Relaxed structures: Tl(0001) on GeO2(0001) (quartz structure)

The metal film is strained to fit the substrate, and the learned potential PET-MAD placed it. DFT then relaxed the substrate's upper half and the film's two nearest planes, with the rest of the film rigid.

The interface (54 Ge, 108 O and 48 Tl atoms), relaxed in r2SCAN+rVV10:
210
Lattice="-4.9238 -8.5282 0 12.3094 -4.2641 0 0 0 36.92" pbc="T T F"
O 5.35 -12.003 5.5
O -2.035 -7.739 5.5
O 2.889 -7.739 5.5
O 7.812 -7.739 5.5
O 0.427 -3.475 5.5
O 5.35 -3.475 5.5
O 2.959 -10.548 5.597
O 7.883 -10.548 5.597
O 0.497 -6.284 5.597
O 5.421 -6.284 5.597
O 10.344 -6.284 5.597
O 2.959 -2.02 5.597
O 0.469 -9.093 5.665
O 5.393 -9.093 5.665
O -1.993 -4.829 5.665
O 2.931 -4.829 5.665
O 7.855 -4.829 5.665
O 0.469 -0.565 5.665
Ge -1.185 -9.1 6.151
Ge 3.739 -9.1 6.151
Ge 8.662 -9.1 6.151
Ge -3.617 -7.676 6.218
Ge 1.307 -7.676 6.218
Ge 6.231 -7.676 6.218
Ge 1.277 -4.836 6.151
Ge 6.2 -4.836 6.151
Ge 11.124 -4.836 6.151
Ge -1.155 -3.412 6.218
Ge 3.769 -3.412 6.218
Ge 8.692 -3.412 6.218
O -1.203 -9.071 7.902
O 3.721 -9.071 7.902
O 8.645 -9.071 7.902
O 1.259 -4.806 7.902
O 6.183 -4.806 7.902
O 11.107 -4.806 7.902
O -3.558 -7.591 7.98
O 1.366 -7.591 7.98
O 6.29 -7.591 7.98
O -1.096 -3.327 7.98
O 3.828 -3.327 7.98
O 8.752 -3.327 7.98
Ge -2.567 -8.69 8.916
Ge 2.357 -8.69 8.916
Ge 7.281 -8.69 8.916
Ge -0.105 -4.426 8.916
Ge 4.819 -4.426 8.916
Ge 9.743 -4.426 8.916
O 1.312 -10.022 9.336
O 6.236 -10.022 9.336
O -1.15 -5.758 9.336
O 3.774 -5.758 9.336
O 8.697 -5.758 9.336
O 1.312 -1.494 9.336
O -1.874 -8.183 10.434
O 3.05 -8.183 10.434
O 7.974 -8.183 10.434
O 0.588 -3.919 10.434
O 5.512 -3.919 10.434
O 10.436 -3.919 10.434
Ge 6.279 -10.935 10.822
Ge -1.106 -6.671 10.822
Ge 3.818 -6.671 10.822
Ge 8.741 -6.671 10.822
Ge 1.356 -2.407 10.822
Ge 6.279 -2.407 10.822
O 3.016 -11.151 11.302
O 7.94 -11.151 11.302
O 0.554 -6.887 11.302
O 5.478 -6.887 11.302
O 10.402 -6.887 11.302
O 3.016 -2.623 11.302
O 0.554 -10.2 12.193
O 5.478 -10.2 12.193
O -1.908 -5.936 12.193
O 3.016 -5.936 12.193
O 7.94 -5.936 12.193
O 0.554 -1.672 12.193
Ge 3.823 -10.434 12.684
Ge -3.562 -6.17 12.684
Ge 1.361 -6.17 12.684
Ge 6.285 -6.17 12.684
Ge -1.101 -1.906 12.684
Ge 3.823 -1.906 12.684
O -1.654 -8.876 13.242
O 3.262 -8.878 13.239
O 8.196 -8.874 13.242
O 0.803 -4.613 13.239
O 5.734 -4.611 13.242
O 10.646 -4.614 13.237
O -3.768 -7.239 14.062
O 1.154 -7.239 14.062
O 6.078 -7.24 14.06
O -1.306 -2.973 14.063
O 3.617 -2.976 14.06
O 8.539 -2.975 14.062
Ge 2.176 -8.552 14.574
Ge -2.74 -8.546 14.576
Ge 7.108 -8.547 14.573
Ge -0.281 -4.284 14.575
Ge 4.646 -4.283 14.575
Ge 9.561 -4.289 14.571
O 1.244 -9.969 14.986
O 6.179 -9.972 14.967
O -1.211 -5.704 14.984
O 3.719 -5.708 14.972
O 8.631 -5.708 14.984
O 1.255 -1.44 14.979
O -1.971 -8.112 16.085
O 2.955 -8.119 16.078
O 7.871 -8.114 16.085
O 0.496 -3.852 16.079
O 10.343 -3.859 16.073
O 5.41 -3.849 16.086
Ge 6.066 -10.819 16.483
Ge 3.605 -6.553 16.489
Ge -1.325 -6.545 16.504
Ge 8.518 -6.548 16.506
Ge 1.141 -2.285 16.496
Ge 6.056 -2.282 16.507
O 7.505 -11.135 17.44
O 5.043 -6.872 17.447
O 0.127 -9.825 17.544
O 5.048 -9.84 17.512
O 0.108 -6.865 17.469
O 9.952 -6.868 17.47
O -2.333 -5.558 17.537
O 2.592 -5.57 17.519
O 7.51 -5.562 17.54
O 2.578 -2.6 17.458
O 7.49 -2.603 17.471
O 0.124 -1.308 17.529
Ge 7.449 -11.241 19.192
Ge 0.062 -6.975 19.221
Ge 4.988 -6.977 19.199
Ge 9.906 -6.977 19.222
Ge 2.521 -2.711 19.21
Ge 7.444 -2.712 19.223
Ge 0.076 -9.847 19.289
Ge 5 -9.85 19.255
Ge -2.383 -5.581 19.281
Ge 2.541 -5.584 19.262
Ge 7.461 -5.581 19.284
Ge 0.075 -1.318 19.272
O -0.741 -8.41 19.803
O 4.178 -8.414 19.768
O 9.106 -8.413 19.804
O -3.253 -6.983 19.841
O 1.677 -6.978 19.849
O 1.715 -4.15 19.774
O 6.644 -4.147 19.806
O 11.563 -4.143 19.775
O 4.136 -11.24 19.851
O 6.601 -9.906 19.936
O 6.593 -6.981 19.854
O 4.139 -5.648 19.948
O -0.792 -2.712 19.856
O 4.129 -2.716 19.857
O 1.671 -9.915 19.98
O -0.79 -5.649 19.975
O 9.057 -5.649 19.974
O 1.671 -1.383 19.961
Tl 7.013 -8.699 22.957
Tl 3.512 -8.354 23.003
Tl -3.398 -7.686 23.034
Tl 5.395 -11.585 23.058
Tl 0.048 -8.017 23.135
Tl 5.127 -5.476 23.088
Tl 1.633 -5.137 23.116
Tl -1.833 -4.799 23.14
Tl 8.634 -5.852 23.184
Tl 6.815 -2.667 23.162
Tl 3.331 -2.319 23.151
Tl -0.18 -1.976 23.157
Tl 7.328 -10.664 25.767
Tl 3.858 -10.325 25.803
Tl 0.343 -9.966 25.844
Tl 8.943 -7.844 25.827
Tl 5.485 -7.497 25.778
Tl 2.016 -7.136 25.801
Tl -1.51 -6.78 25.819
Tl 10.607 -4.981 25.833
Tl 7.095 -4.644 25.848
Tl 3.621 -4.289 25.832
Tl 0.137 -3.942 25.832
Tl 1.771 -1.076 25.826
Tl 5.379 -11.452 28.396
Tl 7.02 -8.61 28.396
Tl 3.532 -8.254 28.396
Tl 0.045 -7.899 28.396
Tl -3.443 -7.544 28.396
Tl 8.661 -5.767 28.396
Tl 5.174 -5.412 28.396
Tl 1.686 -5.056 28.396
Tl -1.802 -4.701 28.396
Tl 6.815 -2.569 28.396
Tl 3.327 -2.213 28.396
Tl -0.16 -1.858 28.396
Tl 7.088 -10.623 31.154
Tl 3.601 -10.268 31.154
Tl 0.113 -9.913 31.154
Tl 8.73 -7.781 31.154
Tl 5.242 -7.425 31.154
Tl 1.754 -7.07 31.154
Tl -1.733 -6.714 31.154
Tl 10.371 -4.938 31.154
Tl 6.883 -4.582 31.154
Tl 3.396 -4.227 31.154
Tl -0.092 -3.872 31.154
Tl 1.549 -1.029 31.154

The strained film alone (48 Tl atoms), relaxed in r2SCAN+rVV10:
48
Lattice="-4.9238 -8.5282 0 12.3094 -4.2641 0 0 0 36.92" pbc="T T F"
Tl 5.408 -11.56 23.127
Tl 7.032 -8.709 23.097
Tl 3.557 -8.364 23.104
Tl 0.075 -8.011 23.128
Tl -3.409 -7.659 23.104
Tl 5.171 -5.502 23.135
Tl 1.683 -5.147 23.131
Tl -1.802 -4.8 23.142
Tl 3.343 -2.313 23.145
Tl 8.661 -5.86 23.168
Tl 6.836 -2.676 23.157
Tl -0.155 -1.958 23.155
Tl 7.341 -10.677 25.798
Tl 3.855 -10.33 25.813
Tl 0.356 -9.973 25.825
Tl 8.964 -7.845 25.82
Tl 5.49 -7.493 25.803
Tl 2.011 -7.136 25.805
Tl -1.489 -6.782 25.811
Tl 10.616 -4.993 25.827
Tl 7.118 -4.647 25.832
Tl 3.638 -4.291 25.823
Tl 0.151 -3.939 25.822
Tl 1.791 -1.086 25.82
Tl 5.379 -11.452 28.396
Tl 7.02 -8.61 28.396
Tl 3.532 -8.254 28.396
Tl 0.045 -7.899 28.396
Tl -3.443 -7.544 28.396
Tl 8.661 -5.767 28.396
Tl 5.174 -5.412 28.396
Tl 1.686 -5.056 28.396
Tl -1.802 -4.701 28.396
Tl 6.815 -2.569 28.396
Tl 3.327 -2.213 28.396
Tl -0.16 -1.858 28.396
Tl 7.088 -10.623 31.154
Tl 3.601 -10.268 31.154
Tl 0.113 -9.913 31.154
Tl 8.73 -7.781 31.154
Tl 5.242 -7.425 31.154
Tl 1.754 -7.07 31.154
Tl -1.733 -6.714 31.154
Tl 10.371 -4.938 31.154
Tl 6.883 -4.582 31.154
Tl 3.396 -4.227 31.154
Tl -0.092 -3.872 31.154
Tl 1.549 -1.029 31.154

The substrate's slab alone (54 Ge and 108 O atoms), relaxed in r2SCAN+rVV10:
162
Lattice="-4.9238 -8.5282 0 12.3094 -4.2641 0 0 0 36.92" pbc="T T F"
O 5.35 -12.003 5.5
O -2.035 -7.739 5.5
O 2.889 -7.739 5.5
O 7.812 -7.739 5.5
O 0.427 -3.475 5.5
O 5.35 -3.475 5.5
O 2.959 -10.548 5.597
O 7.883 -10.548 5.597
O 0.497 -6.284 5.597
O 5.421 -6.284 5.597
O 10.344 -6.284 5.597
O 2.959 -2.02 5.597
O 0.469 -9.093 5.665
O 5.393 -9.093 5.665
O -1.993 -4.829 5.665
O 2.931 -4.829 5.665
O 7.855 -4.829 5.665
O 0.469 -0.565 5.665
Ge -1.185 -9.1 6.151
Ge 3.739 -9.1 6.151
Ge 8.662 -9.1 6.151
Ge -3.617 -7.676 6.218
Ge 1.307 -7.676 6.218
Ge 6.231 -7.676 6.218
Ge 1.277 -4.836 6.151
Ge 6.2 -4.836 6.151
Ge 11.124 -4.836 6.151
Ge -1.155 -3.412 6.218
Ge 3.769 -3.412 6.218
Ge 8.692 -3.412 6.218
O -1.203 -9.071 7.902
O 3.721 -9.071 7.902
O 8.645 -9.071 7.902
O 1.259 -4.806 7.902
O 6.183 -4.806 7.902
O 11.107 -4.806 7.902
O -3.558 -7.591 7.98
O 1.366 -7.591 7.98
O 6.29 -7.591 7.98
O -1.096 -3.327 7.98
O 3.828 -3.327 7.98
O 8.752 -3.327 7.98
Ge -2.567 -8.69 8.916
Ge 2.357 -8.69 8.916
Ge 7.281 -8.69 8.916
Ge -0.105 -4.426 8.916
Ge 4.819 -4.426 8.916
Ge 9.743 -4.426 8.916
O 1.312 -10.022 9.336
O 6.236 -10.022 9.336
O -1.15 -5.758 9.336
O 3.774 -5.758 9.336
O 8.697 -5.758 9.336
O 1.312 -1.494 9.336
O -1.874 -8.183 10.434
O 3.05 -8.183 10.434
O 7.974 -8.183 10.434
O 0.588 -3.919 10.434
O 5.512 -3.919 10.434
O 10.436 -3.919 10.434
Ge 6.279 -10.935 10.822
Ge -1.106 -6.671 10.822
Ge 3.818 -6.671 10.822
Ge 8.741 -6.671 10.822
Ge 1.356 -2.407 10.822
Ge 6.279 -2.407 10.822
O 3.016 -11.151 11.302
O 7.94 -11.151 11.302
O 0.554 -6.887 11.302
O 5.478 -6.887 11.302
O 10.402 -6.887 11.302
O 3.016 -2.623 11.302
O 0.554 -10.2 12.193
O 5.478 -10.2 12.193
O -1.908 -5.936 12.193
O 3.016 -5.936 12.193
O 7.94 -5.936 12.193
O 0.554 -1.672 12.193
Ge 3.823 -10.434 12.684
Ge -3.562 -6.17 12.684
Ge 1.361 -6.17 12.684
Ge 6.285 -6.17 12.684
Ge -1.101 -1.906 12.684
Ge 3.823 -1.906 12.684
O -1.653 -8.871 13.228
O 3.271 -8.871 13.228
O 8.195 -8.871 13.228
O 0.809 -4.607 13.228
O 5.733 -4.607 13.228
O 10.657 -4.607 13.228
O -3.771 -7.241 14.056
O 1.153 -7.241 14.056
O 6.077 -7.241 14.056
O -1.309 -2.977 14.056
O 3.615 -2.977 14.056
O 8.539 -2.977 14.056
Ge -2.743 -8.551 14.562
Ge 2.18 -8.551 14.562
Ge 7.104 -8.551 14.562
Ge -0.281 -4.287 14.562
Ge 4.642 -4.287 14.562
Ge 9.566 -4.287 14.562
O 1.261 -9.981 14.946
O 6.185 -9.981 14.946
O -1.201 -5.717 14.946
O 3.723 -5.717 14.946
O 8.647 -5.717 14.946
O 1.261 -1.453 14.946
O -1.961 -8.122 16.06
O 2.963 -8.122 16.06
O 7.886 -8.122 16.06
O 0.501 -3.858 16.06
O 5.425 -3.858 16.061
O 10.348 -3.858 16.06
Ge 6.073 -10.819 16.47
Ge -1.312 -6.554 16.47
Ge 3.612 -6.554 16.47
Ge 8.535 -6.554 16.47
Ge 1.15 -2.29 16.47
Ge 6.073 -2.29 16.47
O 7.517 -11.132 17.41
O 0.131 -6.868 17.41
O 5.055 -6.868 17.41
O 9.978 -6.868 17.41
O 2.593 -2.604 17.41
O 7.516 -2.604 17.41
O 0.139 -9.825 17.482
O 5.063 -9.825 17.482
O -2.323 -5.561 17.482
O 2.601 -5.561 17.482
O 7.524 -5.561 17.482
O 0.139 -1.297 17.482
Ge 7.47 -11.231 19.169
Ge 0.098 -9.837 19.231
Ge 5.022 -9.837 19.231
Ge 0.085 -6.967 19.169
Ge 5.009 -6.967 19.169
Ge 9.932 -6.967 19.169
Ge -2.364 -5.573 19.231
Ge 2.56 -5.573 19.231
Ge 7.484 -5.573 19.231
Ge 2.547 -2.703 19.169
Ge 7.47 -2.703 19.169
Ge 0.098 -1.308 19.231
O -0.724 -8.402 19.721
O 4.2 -8.402 19.721
O 9.124 -8.402 19.721
O 1.738 -4.138 19.721
O 6.662 -4.138 19.721
O 11.586 -4.138 19.721
O 4.158 -11.236 19.785
O -3.227 -6.972 19.785
O 1.697 -6.972 19.785
O 6.62 -6.972 19.785
O -0.765 -2.708 19.785
O 4.158 -2.708 19.785
O 1.698 -9.896 19.889
O 6.622 -9.896 19.889
O -0.763 -5.632 19.889
O 4.16 -5.632 19.889
O 9.084 -5.632 19.889
O 1.698 -1.368 19.889

The strained film alone (48 Tl atoms), relaxed in r2SCAN+rVV10:
48
Lattice="-4.9238 -8.5282 0 12.3094 -4.2641 0 0 0 36.92" pbc="T T F"
Tl 5.348 -11.544 22.333
Tl 6.989 -8.701 22.333
Tl 3.501 -8.346 22.333
Tl 0.014 -7.991 22.333
Tl -3.474 -7.635 22.333
Tl 8.63 -5.858 22.333
Tl 5.142 -5.503 22.333
Tl 1.655 -5.148 22.333
Tl -1.833 -4.792 22.333
Tl 6.784 -2.66 22.333
Tl 3.296 -2.305 22.333
Tl -0.192 -1.95 22.333
Tl 7.339 -10.705 25.044
Tl 3.852 -10.35 25.044
Tl 0.364 -9.994 25.044
Tl 8.981 -7.862 25.044
Tl 5.493 -7.507 25.044
Tl 2.005 -7.152 25.044
Tl -1.482 -6.796 25.044
Tl 10.622 -5.02 25.044
Tl 7.134 -4.664 25.044
Tl 3.647 -4.309 25.044
Tl 0.159 -3.953 25.044
Tl 1.8 -1.111 25.044
Tl 5.385 -11.502 27.652
Tl 7.027 -8.66 27.652
Tl 3.539 -8.304 27.652
Tl 0.051 -7.949 27.652
Tl -3.436 -7.594 27.652
Tl 8.668 -5.817 27.652
Tl 5.18 -5.461 27.652
Tl 1.693 -5.106 27.652
Tl -1.795 -4.751 27.652
Tl 6.822 -2.619 27.652
Tl 3.334 -2.263 27.652
Tl -0.154 -1.908 27.652
Tl 7.095 -10.673 30.41
Tl 3.607 -10.318 30.41
Tl 0.12 -9.963 30.41
Tl 8.736 -7.831 30.41
Tl 5.249 -7.475 30.41
Tl 1.761 -7.12 30.41
Tl -1.727 -6.764 30.41
Tl 10.378 -4.988 30.41
Tl 6.89 -4.632 30.41
Tl 3.402 -4.277 30.41
Tl -0.085 -3.922 30.41
Tl 1.556 -1.079 30.41
